Relaxed structures from a DFT study of a free-standing (001) film of 2 cation layers cut from tetragonal (P42/nmc) HfO2; indexed on a 3.6 × 3.6 × 5.2 Å cell, with 2 × (O replaced by 2 F) on each face per 25 Å² cell

They can include metastable forms, forms that only their symmetry keeps from distorting, and reference structures, such as a clean host or a free molecule. Many lattices were held, and may come from another functional. Learned potentials proposed many of the starting structures, and made any amorphous part.

A film (8 F, 4 Hf and 4 O atoms), relaxed in r2SCAN+rVV10:
16
Lattice="5.0421 0 0 0 5.0421 0 0 0 18.7" pbc="T T F"
F 0.98 0.889 7.007
F 3.502 1.623 7.003
F 1.537 3.412 7.017
F 4.057 4.142 7.012
Hf 2.519 0 8.063
Hf 5.036 2.513 8.062
O 3.785 0.995 9.343
O 1.262 1.525 9.346
O 3.795 3.516 9.357
O 1.276 4.046 9.363
Hf 2.516 2.527 10.637
Hf 5.041 5.042 10.638
F 1.54 0.9 11.688
F 4.062 1.628 11.684
F 0.979 3.419 11.697
F 3.5 4.151 11.692

A film (8 F, 4 Hf and 4 O atoms), relaxed in r2SCAN+rVV10:
16
Lattice="5.0421 0 0 0 5.0421 0 0 0 19" pbc="T T F"
F 0.921 0.959 6.976
F 3.442 1.57 6.976
F 1.366 3.579 7.284
F 3.887 3.992 7.284
Hf 2.413 0.141 8.151
Hf 4.934 2.389 8.151
O 4.136 0.741 9.201
O 1.615 1.788 9.201
O 4.136 3.262 9.799
O 1.615 4.309 9.799
Hf 2.413 2.663 10.849
Hf 4.934 4.91 10.849
F 1.366 1.059 11.716
F 3.887 1.471 11.716
F 0.921 3.481 12.024
F 3.442 4.092 12.024
